Relaxed structures: Ni3In with Sn on 3 of 6 In sites

The cell and atoms relaxed within their starting symmetry. The learned potential PET-MAD chose the sites of any additives.

The crystal (In3Ni18Sn3), relaxed in r2SCAN:
{"group": "C2", "cell": {"a": 9.901, "b": 9.118, "c": 6.729, "beta": 96.4}, "sites": [["In", "2a", 0, 0.5822, 0], ["In", "4c", 0.1666, 0.2505, 0.835], ["Ni", "2a", 0, 0.0734, 0], ["Ni", "2b", 0, 0.258, 0.5], ["Ni", "4c", 0.0783, 0.8379, 0.159], ["Ni", "4c", 0.0794, 0.4956, 0.6565], ["Ni", "4c", 0.0867, 0.996, 0.6725], ["Ni", "4c", 0.089, 0.3382, 0.1788], ["Ni", "4c", 0.166, 0.7592, 0.8313], ["Ni", "4c", 0.1673, 0.5748, 0.3353], ["Ni", "4c", 0.244, 0.9952, 0.9895], ["Ni", "4c", 0.2471, 0.3376, 0.4926], ["Sn", "2b", 0, 0.7489, 0.5], ["Sn", "4c", 0.1667, 0.0839, 0.3315]]}
